Relaxed crystal structures

LaSc7O12 (R3), no spin, relaxed in r2SCAN+U:
{"group": "R3", "cell": {"a": 11.048, "c": 6.733}, "sites": [["La", "3a", 0, 0, 0], ["Sc", "3a", 0, 0, 0.4889], ["Sc", "9b", 0.0227, 0.5557, 0.0371], ["Sc", "9b", 0.1505, 0.3346, 0.8261], ["O", "9b", 0.0277, 0.8503, 0.6361], ["O", "9b", 0.0421, 0.7623, 0.0678], ["O", "9b", 0.1362, 0.4202, 0.5597], ["O", "9b", 0.1493, 0.0023, 0.2896]]}

Ti2O3 (Pnma), relaxed in r2SCAN+U:
{"group": "Pnma", "cell": {"a": 5.295, "b": 7.962, "c": 5.01}, "sites": [["Ti", "4c", 0.0588, 0.25, 0.9656], ["Ti", "4b", 0, 0, 0.5], ["O", "4c", 0.4257, 0.25, 0.1665], ["O", "8d", 0.2833, 0.0931, 0.6993]]}

Ti2O3 (Pbca), relaxed in r2SCAN+U:
{"group": "Pbca", "cell": {"a": 15.049, "b": 5.225, "c": 5.399}, "sites": [["Ti", "8c", 0.0724, 0.0059, 0.1822], ["Ti", "8c", 0.1809, -0.0076, 0.742], ["O", "8c", 0.2056, 0.1366, 0.1126], ["O", "8c", 0.0533, 0.1553, 0.8199], ["O", "8c", 0.1207, 0.7123, 0.9622]]}

Ti2O3 (Pca21), relaxed in r2SCAN+U:
{"group": "Pca2_1", "cell": {"a": 5.405, "b": 5.232, "c": 15.051}, "sites": [["Ti", "4a", 0.1832, 0.2425, 0], ["Ti", "4a", 0.1834, 0.7451, 0.353], ["Ti", "4a", 0.2421, 0.2454, 0.2464], ["Ti", "4a", 0.242, 0.7422, 0.108], ["O", "4a", 0.0365, 0.4628, 0.5477], ["O", "4a", 0.048, 0.9457, 0.805], ["O", "4a", 0.1075, 0.6113, 0.2213], ["O", "4a", 0.1147, 0.1112, 0.1325], ["O", "4a", 0.1632, 0.3932, 0.8736], ["O", "4a", 0.1755, 0.9054, 0.4804]]}
